Relaxed crystal structures

MgAgIn14 (P4/mmm), relaxed in r2SCAN:
{"group": "P4/mmm", "cell": {"a": 6.581, "c": 9.258}, "sites": [["Mg", "1a", 0, 0, 0], ["Ag", "1c", 0.5, 0.5, 0], ["In", "1b", 0, 0, 0.5], ["In", "1d", 0.5, 0.5, 0.5], ["In", "2e", 0, 0.5, 0.5], ["In", "2f", 0, 0.5, 0], ["In", "8r", 0.2528, 0.2528, 0.2393]]}

MgPd2In3 (Cmcm), relaxed in r2SCAN:
{"group": "Cmcm", "cell": {"a": 12.55, "b": 8.662, "c": 4.582}, "sites": [["Mg", "4c", 0, 0.143, 0.25], ["Pd", "8g", 0.1199, 0.8783, 0.25], ["In", "4c", 0, 0.606, 0.25], ["In", "8g", 0.2498, 0.6294, 0.25]]}

MgPd2In3 (P-4m2), relaxed in r2SCAN:
{"group": "P-4m2", "cell": {"a": 4.483, "c": 6.408}, "sites": [["Mg", "1a", 0, 0, 0], ["In", "1b", 0.5, 0.5, 0], ["In", "1c", 0.5, 0.5, 0.5], ["In", "1d", 0, 0, 0.5], ["Pd", "2g", 0, 0.5, 0.2497]]}

Mg2TiIn4 (I4/mmm), relaxed in r2SCAN:
{"group": "I4/mmm", "cell": {"a": 6.261, "c": 8.112}, "sites": [["Mg", "4c", 0, 0.5, 0], ["Ti", "2a", 0, 0, 0], ["In", "8f", 0.25, 0.25, 0.25]]}

Mg2TiIn4 (Cmmm), relaxed in r2SCAN:
{"group": "Cmmm", "cell": {"a": 3.175, "b": 31.188, "c": 3.115}, "sites": [["Mg", "4i", 0, 0.1361, 0], ["Ti", "2a", 0, 0, 0], ["In", "4j", 0, 0.2931, 0.5], ["In", "4j", 0, 0.4344, 0.5]]}

Mg2TiIn4 (Cmmm), relaxed in PBEsol:
{"group": "Cmmm", "cell": {"a": 3.14, "b": 31.133, "c": 3.088}, "sites": [["Mg", "4i", 0, 0.135, 0], ["Ti", "2a", 0, 0, 0], ["In", "4j", 0, 0.2933, 0.5], ["In", "4j", 0, 0.436, 0.5]]}

Mg4In5Ga (P-1), relaxed in r2SCAN:
{"group": "P-1", "cell": {"a": 5.439, "b": 6.332, "c": 7.138, "alpha": 76.45, "beta": 75.26, "gamma": 74.6}, "sites": [["Mg", "2i", 0.1979, 0.7955, 0.6065], ["Mg", "2i", 0.3983, 0.6053, 0.1913], ["In", "1a", 0, 0, 0], ["In", "2i", 0.2026, 0.3078, 0.602], ["In", "2i", 0.3907, 0.1087, 0.2065], ["Ga", "1c", 0, 0.5, 0]]}

MgAg2In3 (P-4m2), relaxed in r2SCAN:
{"group": "P-4m2", "cell": {"a": 4.62, "c": 6.581}, "sites": [["Mg", "1a", 0, 0, 0], ["In", "1b", 0.5, 0.5, 0], ["In", "1c", 0.5, 0.5, 0.5], ["In", "1d", 0, 0, 0.5], ["Ag", "2g", 0, 0.5, 0.2457]]}
